Relaxed structures from a DFT study of an adlayer of OH on Mo/Si-terminated tetragonal MoSi2(110)

They can include metastable forms and reference structures, such as a clean host or a free molecule. Learned potentials proposed many of the starting structures, and made any amorphous part.

A slab (H10Mo28O10Si56), relaxed in rev-vdW-DF2 with the first 42 atoms held:
104
Lattice="12.0174 0 0 -6.0044 10.4182 0 0 0 22.5" pbc="T T F"
Si 10.746 0.245 6
Mo 8.155 0.744 6
Si 5.564 1.243 6
Si 3.021 1.733 6
Mo 0.43 2.232 6
Si 9.857 2.732 6
Si 7.314 3.222 6
Mo 4.723 3.721 6
Si 2.132 4.22 6
Si -0.411 4.71 6
Mo -3.002 5.209 6
Si 6.424 5.708 6
Si 3.881 6.198 6
Mo 1.29 6.697 6
Si -1.301 7.197 6
Si -3.844 7.686 6
Mo 5.583 8.186 6
Si 2.992 8.685 6
Si 0.449 9.175 6
Mo -2.142 9.674 6
Si -4.733 10.173 6
Mo 0 0 8.274
Si 9.426 0.499 8.274
Si 6.884 0.989 8.274
Mo 4.293 1.488 8.274
Si 1.702 1.988 8.274
Si -0.841 2.477 8.274
Mo 8.585 2.977 8.274
Si 5.994 3.476 8.274
Si 3.451 3.966 8.274
Mo 0.86 4.465 8.274
Si -1.731 4.964 8.274
Si 7.744 5.454 8.274
Mo 5.153 5.953 8.274
Si 2.562 6.452 8.274
Si 0.019 6.942 8.274
Mo -2.572 7.441 8.274
Si 6.854 7.941 8.274
Si 4.312 8.431 8.274
Mo 1.721 8.93 8.274
Si -0.871 9.429 8.274
Si -3.413 9.919 8.274
Mo 8.149 0.751 10.513
Si 3.057 1.722 10.531
Mo 0.425 2.231 10.527
Si 7.334 3.229 10.54
Mo 4.715 3.725 10.504
Si 2.155 4.223 10.54
Mo 9.003 5.213 10.511
Mo 1.303 6.689 10.515
Mo 5.553 8.186 10.513
Si 0.447 9.16 10.521
Mo -2.14 9.667 10.542
Si -4.772 10.15 10.534
Si 10.731 0.268 10.577
Si 5.552 1.24 10.568
Si 9.835 2.743 10.606
Si -0.414 4.726 10.594
Si 6.43 5.734 10.571
Si 3.883 6.194 10.571
Si -1.3 7.173 10.582
Si -3.866 7.668 10.614
Si 3.004 8.689 10.554
Si 1.788 1.967 12.613
Si 6.005 3.437 12.638
Si 6.862 0.987 12.716
Mo 0.979 4.471 12.731
Mo 1.702 8.937 12.671
Si -3.574 9.83 12.664
Mo -0.023 0.067 12.752
Mo 4.277 1.468 12.819
Si -0.86 2.774 12.797
Mo 8.559 2.968 12.8
Mo 5.194 5.909 12.803
Si 2.572 6.51 12.803
Si 0.072 6.923 12.779
Mo -2.534 7.463 12.779
Si 4.377 8.442 12.83
Si 7.811 5.513 12.859
Si -0.784 9.413 12.853
Si 9.334 0.381 12.956
Si 3.498 4.027 12.971
Si 6.828 8.011 13.254
Si -1.514 5.107 13.37
O -0.408 1.714 14.062
O 9.116 1.364 14.402
O 8.013 4.637 14.385
O -1.246 10.172 14.365
O 3.85 3.166 14.493
H 10.043 1.574 14.72
H 7.139 4.649 14.85
O 5.431 5.815 14.875
O -2.415 7.595 14.872
H -1.852 9.554 14.857
H 3.036 3.006 15.017
H 0.567 3.092 15.021
O 0.958 4.001 15.021
O 6.883 8.06 14.955
O -1.343 5.165 15.061
H -3.328 7.74 15.216
H 0.18 4.574 15.325
H 4.874 5.136 15.296
H -1.755 6.045 15.334
H 6.301 7.333 15.307

A slab (H10Mo28O10Si56), relaxed in rev-vdW-DF2 with the first 42 atoms held:
104
Lattice="12.0174 0 0 -6.0044 10.4182 0 0 0 22.5" pbc="T T F"
Si 10.746 0.245 6
Mo 8.155 0.744 6
Si 5.564 1.243 6
Si 3.021 1.733 6
Mo 0.43 2.232 6
Si 9.857 2.732 6
Si 7.314 3.222 6
Mo 4.723 3.721 6
Si 2.132 4.22 6
Si -0.411 4.71 6
Mo -3.002 5.209 6
Si 6.424 5.708 6
Si 3.881 6.198 6
Mo 1.29 6.697 6
Si -1.301 7.197 6
Si -3.844 7.686 6
Mo 5.583 8.186 6
Si 2.992 8.685 6
Si 0.449 9.175 6
Mo -2.142 9.674 6
Si -4.733 10.173 6
Mo 0 0 8.274
Si 9.426 0.499 8.274
Si 6.884 0.989 8.274
Mo 4.293 1.488 8.274
Si 1.702 1.988 8.274
Si -0.841 2.477 8.274
Mo 8.585 2.977 8.274
Si 5.994 3.476 8.274
Si 3.451 3.966 8.274
Mo 0.86 4.465 8.274
Si -1.731 4.964 8.274
Si 7.744 5.454 8.274
Mo 5.153 5.953 8.274
Si 2.562 6.452 8.274
Si 0.019 6.942 8.274
Mo -2.572 7.441 8.274
Si 6.854 7.941 8.274
Si 4.312 8.431 8.274
Mo 1.721 8.93 8.274
Si -0.871 9.429 8.274
Si -3.413 9.919 8.274
Si 10.767 0.249 10.533
Mo 8.15 0.743 10.523
Mo 0.423 2.247 10.506
Mo 4.722 3.736 10.536
Si -0.428 4.69 10.545
Mo 9.013 5.208 10.525
Si 6.396 5.721 10.535
Mo 1.297 6.691 10.505
Si -1.339 7.194 10.534
Mo 5.579 8.189 10.521
Si 0.476 9.175 10.547
Mo -2.14 9.666 10.516
Si 5.57 1.254 10.555
Si 3.011 1.729 10.592
Si 9.867 2.725 10.575
Si 7.307 3.2 10.573
Si 2.126 4.198 10.558
Si 3.894 6.213 10.587
Si -3.828 7.698 10.562
Si 2.995 8.671 10.606
Si -4.707 10.208 10.565
Si 7.66 5.441 12.624
Si -0.046 6.945 12.603
Mo 0.028 0.018 12.688
Si 9.472 0.541 12.675
Mo 4.337 1.476 12.697
Mo 8.571 2.964 12.738
Mo 0.815 4.489 12.7
Si 6.897 8.05 12.687
Si -0.818 9.478 12.665
Si 3.409 3.929 12.766
Mo 5.171 5.993 12.804
Si 2.527 6.325 12.823
Mo -2.594 7.414 12.837
Mo 1.703 8.884 12.787
Si -1.712 4.896 12.906
Si 6.878 1.016 13.028
Si -0.835 2.49 13.017
Si 6.003 3.447 12.957
Si 4.384 8.615 12.956
Si -3.414 9.99 13.007
Si 1.839 2.041 13.17
O 2.136 7.194 14.237
O -2.145 5.788 14.277
O 4.606 7.558 14.349
O 7.195 0.056 14.502
O -0.643 1.491 14.466
O -3.091 8.987 14.47
O 5.858 4.191 14.577
H 3.649 7.366 14.659
O 1.882 1.999 14.925
H 7.966 0.375 15.015
H 0.198 1.667 14.978
O 8.54 3.482 15.021
H 9 4.37 15.043
O 0.827 4.947 15.032
H 1.275 5.846 15.007
H -2.353 9.299 15.033
H 5.062 3.87 15.051
H 7.594 3.708 15.196
H -0.113 5.151 15.227
H 1.887 2.906 15.292

A slab (H10Mo28O10Si56), relaxed in rev-vdW-DF2 with the first 42 atoms held:
104
Lattice="12.0174 0 0 -6.0044 10.4182 0 0 0 22.5" pbc="T T F"
Si 10.746 0.245 6
Mo 8.155 0.744 6
Si 5.564 1.243 6
Si 3.021 1.733 6
Mo 0.43 2.232 6
Si 9.857 2.732 6
Si 7.314 3.222 6
Mo 4.723 3.721 6
Si 2.132 4.22 6
Si -0.411 4.71 6
Mo -3.002 5.209 6
Si 6.424 5.708 6
Si 3.881 6.198 6
Mo 1.29 6.697 6
Si -1.301 7.197 6
Si -3.844 7.686 6
Mo 5.583 8.186 6
Si 2.992 8.685 6
Si 0.449 9.175 6
Mo -2.142 9.674 6
Si -4.733 10.173 6
Mo 0 0 8.274
Si 9.426 0.499 8.274
Si 6.884 0.989 8.274
Mo 4.293 1.488 8.274
Si 1.702 1.988 8.274
Si -0.841 2.477 8.274
Mo 8.585 2.977 8.274
Si 5.994 3.476 8.274
Si 3.451 3.966 8.274
Mo 0.86 4.465 8.274
Si -1.731 4.964 8.274
Si 7.744 5.454 8.274
Mo 5.153 5.953 8.274
Si 2.562 6.452 8.274
Si 0.019 6.942 8.274
Mo -2.572 7.441 8.274
Si 6.854 7.941 8.274
Si 4.312 8.431 8.274
Mo 1.721 8.93 8.274
Si -0.871 9.429 8.274
Si -3.413 9.919 8.274
Mo 8.149 0.754 10.536
Si 3.062 1.744 10.525
Mo 0.412 2.24 10.507
Si 7.324 3.23 10.548
Mo 4.714 3.734 10.518
Mo -2.998 5.223 10.506
Mo 1.262 6.694 10.494
Mo 5.597 8.175 10.535
Si 2.966 8.683 10.524
Si 0.446 9.181 10.539
Mo -2.132 9.665 10.545
Si -4.756 10.172 10.53
Si 10.743 0.246 10.611
Si 5.572 1.261 10.588
Si 9.851 2.718 10.566
Si 2.128 4.247 10.579
Si -0.42 4.708 10.556
Si 6.435 5.712 10.563
Si 3.852 6.192 10.61
Si -1.291 7.193 10.588
Si -3.826 7.671 10.558
Si 1.749 1.946 12.58
Si 4.166 8.32 12.64
Mo 8.592 3.015 12.72
Si 6.016 3.524 12.716
Mo 1.694 8.908 12.681
Si -3.474 9.953 12.659
Mo 4.288 1.498 12.78
Mo 0.873 4.405 12.763
Si -1.735 4.939 12.786
Si 7.771 5.42 12.796
Mo 5.186 5.957 12.768
Si 0.091 6.886 12.8
Mo -2.576 7.434 12.828
Si 6.921 7.943 12.848
Mo -5.957 10.402 12.758
Si 6.883 0.99 12.902
Si -0.943 2.447 12.916
Si 3.476 4.086 12.911
Si -0.775 9.425 12.88
Si 9.525 0.292 13.081
Si 2.473 6.468 13.336
O 7.515 1.833 14.33
O -0.347 1.734 14.409
O 3.7 3.155 14.383
O 6.477 8.643 14.382
O -1.247 10.151 14.384
O 9.442 0.256 14.823
H 8.172 1.263 14.848
H 0.283 2.433 14.832
H 2.792 3.14 14.815
O 1.097 3.794 14.83
O -2.497 7.871 14.836
H 5.86 7.989 14.839
O 5.219 6.355 14.873
H -1.85 9.486 14.852
O 2.562 6.589 15.009
H 10.227 0.725 15.19
H -3.388 7.947 15.226
H 3.525 6.533 15.277
H 1.07 4.548 15.446
H 5.649 5.651 15.389

A slab (H14Mo28O14Si56), relaxed in rev-vdW-DF2 with the first 42 atoms held:
112
Lattice="12.0174 0 0 -6.0044 10.4182 0 0 0 22.5" pbc="T T F"
Si 10.746 0.245 6
Mo 8.155 0.744 6
Si 5.564 1.243 6
Si 3.021 1.733 6
Mo 0.43 2.232 6
Si 9.857 2.732 6
Si 7.314 3.222 6
Mo 4.723 3.721 6
Si 2.132 4.22 6
Si -0.411 4.71 6
Mo -3.002 5.209 6
Si 6.424 5.708 6
Si 3.881 6.198 6
Mo 1.29 6.697 6
Si -1.301 7.197 6
Si -3.844 7.686 6
Mo 5.583 8.186 6
Si 2.992 8.685 6
Si 0.449 9.175 6
Mo -2.142 9.674 6
Si -4.733 10.173 6
Mo 0 0 8.274
Si 9.426 0.499 8.274
Si 6.884 0.989 8.274
Mo 4.293 1.488 8.274
Si 1.702 1.988 8.274
Si -0.841 2.477 8.274
Mo 8.585 2.977 8.274
Si 5.994 3.476 8.274
Si 3.451 3.966 8.274
Mo 0.86 4.465 8.274
Si -1.731 4.964 8.274
Si 7.744 5.454 8.274
Mo 5.153 5.953 8.274
Si 2.562 6.452 8.274
Si 0.019 6.942 8.274
Mo -2.572 7.441 8.274
Si 6.854 7.941 8.274
Si 4.312 8.431 8.274
Mo 1.721 8.93 8.274
Si -0.871 9.429 8.274
Si -3.413 9.919 8.274
Mo -2.152 9.681 10.438
Mo 8.153 0.75 10.493
Si 5.577 1.215 10.55
Mo 4.721 3.716 10.452
Si -0.399 4.71 10.535
Si 6.412 5.695 10.534
Mo 1.316 6.693 10.482
Mo 5.599 8.159 10.52
Si 2.971 8.705 10.516
Si -4.764 10.185 10.533
Si 10.718 0.253 10.631
Si 3.017 1.736 10.555
Mo 0.419 2.238 10.608
Si 9.824 2.725 10.644
Si 7.319 3.217 10.584
Si 2.171 4.221 10.591
Mo -2.996 5.223 10.566
Si 3.857 6.188 10.563
Si -1.294 7.237 10.578
Si -3.83 7.701 10.565
Si 0.412 9.186 10.633
Si 4.25 8.428 12.604
Si -3.381 9.863 12.568
Mo 4.349 1.423 12.707
Si 5.784 3.464 12.662
Mo 0.871 4.494 12.717
Mo 5.16 5.947 12.73
Si 0.068 6.949 12.654
Mo -5.96 10.354 12.744
Si 6.957 0.905 12.816
Si -1.613 4.874 12.796
Si 7.716 5.617 12.77
Mo -2.502 7.45 12.768
Mo 1.689 8.934 12.763
Si 1.839 2.051 12.86
Mo 8.436 3.073 12.861
Si 6.949 7.917 12.927
Si -1.082 2.392 13.037
Si 2.585 6.316 12.973
Si 9.566 0.261 13.363
Si 3.471 3.881 13.37
O 1.187 1.179 14.244
O 7.387 1.807 14.343
O 7.858 4.768 14.337
O -1.927 5.806 14.259
O 6.538 8.68 14.44
O 2.309 7.231 14.48
O -1.611 8.498 14.527
Si -0.137 9.422 14.531
O 4.915 0.504 14.693
H -2.735 5.461 14.735
H 0.486 1.679 14.765
O -0.916 2.532 14.764
H 6.931 4.971 14.751
O 5.532 5.862 14.833
H 8.054 1.301 14.905
O 0.762 4.38 14.894
H 3.172 7.448 14.894
H 5.873 8.154 14.939
H -0.33 3.372 14.997
O 9.463 0.396 15.084
O 3.409 3.937 15.06
H 5.432 1.19 15.164
H 0.45 5.236 15.236
H -2.261 8.841 15.174
H 2.455 4.098 15.323
H 4.839 5.302 15.251
H 10.113 1.069 15.404
O 0.387 9.339 16.106
H 1.26 8.929 16.213

A slab (H14Mo28O14Si56), relaxed in rev-vdW-DF2 with the first 42 atoms held:
112
Lattice="12.0174 0 0 -6.0044 10.4182 0 0 0 22.5" pbc="T T F"
Si 10.746 0.245 6
Mo 8.155 0.744 6
Si 5.564 1.243 6
Si 3.021 1.733 6
Mo 0.43 2.232 6
Si 9.857 2.732 6
Si 7.314 3.222 6
Mo 4.723 3.721 6
Si 2.132 4.22 6
Si -0.411 4.71 6
Mo -3.002 5.209 6
Si 6.424 5.708 6
Si 3.881 6.198 6
Mo 1.29 6.697 6
Si -1.301 7.197 6
Si -3.844 7.686 6
Mo 5.583 8.186 6
Si 2.992 8.685 6
Si 0.449 9.175 6
Mo -2.142 9.674 6
Si -4.733 10.173 6
Mo 0 0 8.274
Si 9.426 0.499 8.274
Si 6.884 0.989 8.274
Mo 4.293 1.488 8.274
Si 1.702 1.988 8.274
Si -0.841 2.477 8.274
Mo 8.585 2.977 8.274
Si 5.994 3.476 8.274
Si 3.451 3.966 8.274
Mo 0.86 4.465 8.274
Si -1.731 4.964 8.274
Si 7.744 5.454 8.274
Mo 5.153 5.953 8.274
Si 2.562 6.452 8.274
Si 0.019 6.942 8.274
Mo -2.572 7.441 8.274
Si 6.854 7.941 8.274
Si 4.312 8.431 8.274
Mo 1.721 8.93 8.274
Si -0.871 9.429 8.274
Si -3.413 9.919 8.274
Mo 8.153 0.755 10.499
Mo 4.723 3.722 10.453
Si -0.397 4.713 10.521
Si 6.408 5.709 10.526
Mo 1.308 6.695 10.489
Mo 5.57 8.167 10.48
Si 2.982 8.697 10.536
Mo -2.153 9.67 10.456
Si -4.754 10.163 10.498
Si 10.716 0.243 10.596
Si 5.574 1.216 10.553
Si 3.02 1.745 10.557
Mo 0.431 2.234 10.583
Si 9.836 2.719 10.623
Si 7.317 3.218 10.596
Si 2.17 4.222 10.591
Mo -3 5.225 10.577
Si 3.862 6.204 10.562
Si -1.308 7.239 10.58
Si -3.861 7.695 10.646
Si 0.416 9.193 10.643
Si 0.032 6.982 12.637
Si -3.401 9.9 12.557
Mo 4.347 1.462 12.707
Si 5.775 3.501 12.676
Mo 0.858 4.509 12.702
Mo 5.156 5.981 12.711
Si 4.337 8.47 12.684
Mo -5.954 10.377 12.681
Si 6.949 0.9 12.818
Si -1.607 4.909 12.773
Si 7.649 5.559 12.762
Mo 1.695 8.928 12.759
Si 1.816 2.028 12.885
Mo 8.508 3.03 12.879
Mo -2.588 7.423 12.914
Si -1.02 2.421 12.957
Si 2.596 6.335 12.954
Si 6.813 7.997 13.031
Si 9.538 0.352 13.258
Si 3.413 3.902 13.295
O 7.868 4.585 14.163
O 1.149 1.173 14.29
O 7.36 1.804 14.342
O -1.965 5.755 14.281
O 2.296 7.254 14.457
O -4.198 7.869 14.534
Si -0.109 9.439 14.519
H -2.797 5.298 14.637
O -1.534 8.458 14.552
O 4.905 0.495 14.676
O -1 2.591 14.694
H 0.459 1.684 14.799
H 8.035 1.292 14.891
O 0.75 4.399 14.894
H 3.147 7.509 14.871
O 9.479 0.427 14.996
H -0.399 3.407 14.951
O 3.377 4.006 15.009
H 6.192 5.117 15.043
O 5.388 5.693 15.006
H 7.579 7.104 15.095
H 5.41 1.181 15.159
H 0.427 5.254 15.227
H -2.206 8.747 15.206
H 10.098 1.127 15.32
H 2.416 4.178 15.27
H 4.613 5.089 15.253
O 0.437 9.394 16.09
H 1.358 9.105 16.187

A slab (H14Mo28O14Si56), relaxed in rev-vdW-DF2 with the first 42 atoms held:
112
Lattice="12.0174 0 0 -6.0044 10.4182 0 0 0 22.5" pbc="T T F"
Si 10.746 0.245 6
Mo 8.155 0.744 6
Si 5.564 1.243 6
Si 3.021 1.733 6
Mo 0.43 2.232 6
Si 9.857 2.732 6
Si 7.314 3.222 6
Mo 4.723 3.721 6
Si 2.132 4.22 6
Si -0.411 4.71 6
Mo -3.002 5.209 6
Si 6.424 5.708 6
Si 3.881 6.198 6
Mo 1.29 6.697 6
Si -1.301 7.197 6
Si -3.844 7.686 6
Mo 5.583 8.186 6
Si 2.992 8.685 6
Si 0.449 9.175 6
Mo -2.142 9.674 6
Si -4.733 10.173 6
Mo 0 0 8.274
Si 9.426 0.499 8.274
Si 6.884 0.989 8.274
Mo 4.293 1.488 8.274
Si 1.702 1.988 8.274
Si -0.841 2.477 8.274
Mo 8.585 2.977 8.274
Si 5.994 3.476 8.274
Si 3.451 3.966 8.274
Mo 0.86 4.465 8.274
Si -1.731 4.964 8.274
Si 7.744 5.454 8.274
Mo 5.153 5.953 8.274
Si 2.562 6.452 8.274
Si 0.019 6.942 8.274
Mo -2.572 7.441 8.274
Si 6.854 7.941 8.274
Si 4.312 8.431 8.274
Mo 1.721 8.93 8.274
Si -0.871 9.429 8.274
Si -3.413 9.919 8.274
Mo 8.151 0.745 10.483
Si 3.056 1.73 10.522
Mo 0.416 2.236 10.502
Si 7.329 3.208 10.529
Mo 4.708 3.702 10.503
Si 2.159 4.247 10.54
Mo 9.011 5.207 10.474
Si 6.441 5.702 10.532
Mo 1.287 6.713 10.465
Si -3.832 7.662 10.545
Si 2.98 8.68 10.544
Mo -2.166 9.675 10.541
Si 10.759 0.257 10.567
Si 5.548 1.22 10.635
Si 9.846 2.746 10.571
Si -0.418 4.731 10.58
Si 3.865 6.194 10.611
Si -1.284 7.186 10.581
Mo 5.585 8.193 10.603
Si 0.416 9.179 10.572
Si -4.73 10.163 10.586
Si 1.753 1.958 12.552
Si 6.027 3.503 12.619
Si 9.358 0.491 12.741
Mo 8.565 2.938 12.741
Mo 0.972 4.465 12.694
Mo 5.262 5.94 12.692
Si 0.17 6.898 12.734
Mo 1.721 8.969 12.721
Mo -0.012 0.065 12.761
Si -0.848 2.7 12.79
Mo -2.532 7.395 12.782
Si 6.996 7.97 12.844
Si 4.162 8.329 12.797
Si 6.783 1.006 12.921
Mo 4.286 1.518 12.921
Si 3.492 4.22 12.925
Si 7.847 5.413 12.857
Si -3.419 9.873 12.968
Si -0.808 9.306 13.094
Si -1.525 5.005 13.323
Si 2.575 6.517 13.471
O -0.433 1.754 14.144
O 9.106 1.297 14.324
O 3.767 3.198 14.335
O 6.349 7.17 14.286
O 4.858 9.115 14.306
O 3.112 0.307 14.436
O 8.058 4.489 14.37
O 5.987 1.406 14.456
H 10.05 1.548 14.617
H 7.204 4.292 14.811
O -2.467 7.284 14.833
H 5.755 7.772 14.804
H 4.118 9.498 14.826
H 0.532 2.962 14.898
H 2.942 3.103 14.868
O 0.995 3.854 14.934
O 1.828 9.125 14.919
O -0.725 9.355 14.87
H 5.76 0.58 14.968
O -1.351 4.967 15.009
H -2.258 10.218 15.007
O 2.713 6.578 15.14
H 0.258 9.147 15.107
H -1.918 8.014 15.194
H 2.067 10.036 15.18
H 0.276 4.449 15.302
H -1.821 5.804 15.317
H 2.429 7.481 15.439

A slab (H14Mo28O14Si56), relaxed in rev-vdW-DF2 with the first 42 atoms held:
112
Lattice="12.0174 0 0 -6.0044 10.4182 0 0 0 22.5" pbc="T T F"
Si 10.746 0.245 6
Mo 8.155 0.744 6
Si 5.564 1.243 6
Si 3.021 1.733 6
Mo 0.43 2.232 6
Si 9.857 2.732 6
Si 7.314 3.222 6
Mo 4.723 3.721 6
Si 2.132 4.22 6
Si -0.411 4.71 6
Mo -3.002 5.209 6
Si 6.424 5.708 6
Si 3.881 6.198 6
Mo 1.29 6.697 6
Si -1.301 7.197 6
Si -3.844 7.686 6
Mo 5.583 8.186 6
Si 2.992 8.685 6
Si 0.449 9.175 6
Mo -2.142 9.674 6
Si -4.733 10.173 6
Mo 0 0 8.274
Si 9.426 0.499 8.274
Si 6.884 0.989 8.274
Mo 4.293 1.488 8.274
Si 1.702 1.988 8.274
Si -0.841 2.477 8.274
Mo 8.585 2.977 8.274
Si 5.994 3.476 8.274
Si 3.451 3.966 8.274
Mo 0.86 4.465 8.274
Si -1.731 4.964 8.274
Si 7.744 5.454 8.274
Mo 5.153 5.953 8.274
Si 2.562 6.452 8.274
Si 0.019 6.942 8.274
Mo -2.572 7.441 8.274
Si 6.854 7.941 8.274
Si 4.312 8.431 8.274
Mo 1.721 8.93 8.274
Si -0.871 9.429 8.274
Si -3.413 9.919 8.274
Mo 8.157 0.76 10.532
Mo 0.424 2.232 10.525
Mo 4.701 3.737 10.481
Si -0.411 4.703 10.537
Mo -2.989 5.214 10.514
Si 6.408 5.677 10.545
Mo 1.279 6.681 10.462
Mo 5.601 8.163 10.535
Si 2.949 8.688 10.499
Mo -2.135 9.683 10.456
Si -4.735 10.174 10.532
Si 10.743 0.256 10.606
Si 5.553 1.275 10.63
Si 3.036 1.737 10.566
Si 9.856 2.719 10.591
Si 7.282 3.228 10.581
Si 2.146 4.226 10.567
Si 3.84 6.197 10.581
Si -1.288 7.22 10.601
Si -3.818 7.678 10.552
Si 0.404 9.187 10.596
Si 4.14 8.407 12.598
Si -3.318 9.881 12.587
Mo 8.53 2.987 12.717
Mo 0.883 4.435 12.74
Si 7.699 5.465 12.667
Mo 5.132 6.024 12.736
Si 0.121 6.892 12.717
Mo 1.64 8.925 12.704
Mo -5.926 10.329 12.724
Si 6.828 0.903 12.817
Mo 4.297 1.563 12.838
Si 1.691 1.949 12.782
Si -1.683 4.817 12.81
Mo -2.512 7.379 12.78
Si 3.513 4.005 12.888
Si 7.01 7.91 12.871
Si 9.608 0.351 13.095
Si -0.996 2.451 13.108
Si 2.509 6.431 13.233
Si 6.092 3.736 13.392
O 1.192 1.123 14.28
O 7.514 1.695 14.285
O -1.987 5.688 14.329
O 6.453 8.653 14.336
O 3.62 3.146 14.449
O -1.652 8.447 14.531
Si -0.17 9.356 14.485
O 4.933 0.442 14.742
O 9.469 0.272 14.849
H 8.201 1.097 14.766
H 0.5 1.605 14.822
O 0.996 4.158 14.838
H -2.751 5.338 14.834
O 5.107 6.426 14.833
H 5.811 8.007 14.775
O -0.931 2.485 14.857
H 2.717 3.152 14.868
O 2.504 6.73 14.914
H -0.335 3.266 15.127
O 6.239 3.888 15.092
H 3.47 6.66 15.201
H -2.301 8.82 15.159
H 10.104 0.908 15.261
H 5.375 1.082 15.333
H 1.265 4.993 15.273
H 5.546 5.693 15.316
H 6.812 3.191 15.458
H 1.245 8.55 16.02
O 0.518 9.203 15.986

A slab (H14Mo28O14Si56), relaxed in rev-vdW-DF2 with the first 42 atoms held:
112
Lattice="12.0174 0 0 -6.0044 10.4182 0 0 0 22.5" pbc="T T F"
Si 10.746 0.245 6
Mo 8.155 0.744 6
Si 5.564 1.243 6
Si 3.021 1.733 6
Mo 0.43 2.232 6
Si 9.857 2.732 6
Si 7.314 3.222 6
Mo 4.723 3.721 6
Si 2.132 4.22 6
Si -0.411 4.71 6
Mo -3.002 5.209 6
Si 6.424 5.708 6
Si 3.881 6.198 6
Mo 1.29 6.697 6
Si -1.301 7.197 6
Si -3.844 7.686 6
Mo 5.583 8.186 6
Si 2.992 8.685 6
Si 0.449 9.175 6
Mo -2.142 9.674 6
Si -4.733 10.173 6
Mo 0 0 8.274
Si 9.426 0.499 8.274
Si 6.884 0.989 8.274
Mo 4.293 1.488 8.274
Si 1.702 1.988 8.274
Si -0.841 2.477 8.274
Mo 8.585 2.977 8.274
Si 5.994 3.476 8.274
Si 3.451 3.966 8.274
Mo 0.86 4.465 8.274
Si -1.731 4.964 8.274
Si 7.744 5.454 8.274
Mo 5.153 5.953 8.274
Si 2.562 6.452 8.274
Si 0.019 6.942 8.274
Mo -2.572 7.441 8.274
Si 6.854 7.941 8.274
Si 4.312 8.431 8.274
Mo 1.721 8.93 8.274
Si -0.871 9.429 8.274
Si -3.413 9.919 8.274
Mo 8.144 0.745 10.492
Si 3.041 1.732 10.516
Mo 0.415 2.233 10.506
Si 7.335 3.224 10.527
Mo 4.71 3.698 10.504
Si 2.166 4.242 10.541
Mo -3.006 5.215 10.497
Mo 1.294 6.708 10.463
Si 0.461 9.166 10.49
Mo -2.163 9.684 10.534
Si 10.746 0.253 10.568
Si 5.563 1.24 10.602
Si 9.836 2.752 10.59
Si -0.412 4.719 10.584
Si 6.444 5.729 10.558
Si 3.864 6.198 10.621
Si -1.276 7.158 10.555
Si -3.837 7.677 10.622
Mo 5.57 8.19 10.568
Si 2.989 8.676 10.59
Si -4.762 10.149 10.586
Si 1.744 1.923 12.568
Si 6.017 3.456 12.606
Si -0.775 9.441 12.579
Mo 0.984 4.417 12.697
Si 0.171 6.82 12.727
Mo 11.966 0.085 12.772
Si 9.338 0.52 12.771
Si -0.861 2.714 12.814
Mo 8.546 2.981 12.771
Si 7.82 5.514 12.841
Mo 5.231 5.891 12.754
Mo -2.435 7.458 12.775
Si 4.279 8.282 12.84
Mo 1.696 8.972 12.795
Si 6.822 1.014 12.943
Mo 4.306 1.43 12.909
Si -3.547 9.832 12.907
Si 3.479 4.134 12.956
Si 7.016 7.895 13.213
Si -1.469 5.062 13.367
Si 2.559 6.481 13.442
O -0.469 1.764 14.166
O 9.072 1.346 14.347
O 4.837 9.114 14.29
O 3.193 0.077 14.38
O 3.779 3.093 14.352
O 8.031 4.641 14.361
O 5.975 1.26 14.488
H 10.018 1.566 14.653
H 7.163 4.612 14.836
O 5.465 5.894 14.848
O -2.298 7.564 14.846
H 4.05 9.402 14.813
H 0.506 2.973 14.93
H 2.971 2.991 14.907
O 7.07 7.87 14.893
O 2.002 9.093 14.86
H -2.361 9.75 14.857
H 5.888 0.45 15.031
O 1.002 3.846 14.951
O -1.291 5.114 15.051
O 2.673 6.484 15.125
H 6.396 7.158 15.176
H -3.224 7.654 15.188
H 2.027 10.002 15.213
H 0.324 4.479 15.331
H 4.592 5.925 15.294
H -1.672 6.005 15.324
H 2.431 7.387 15.453
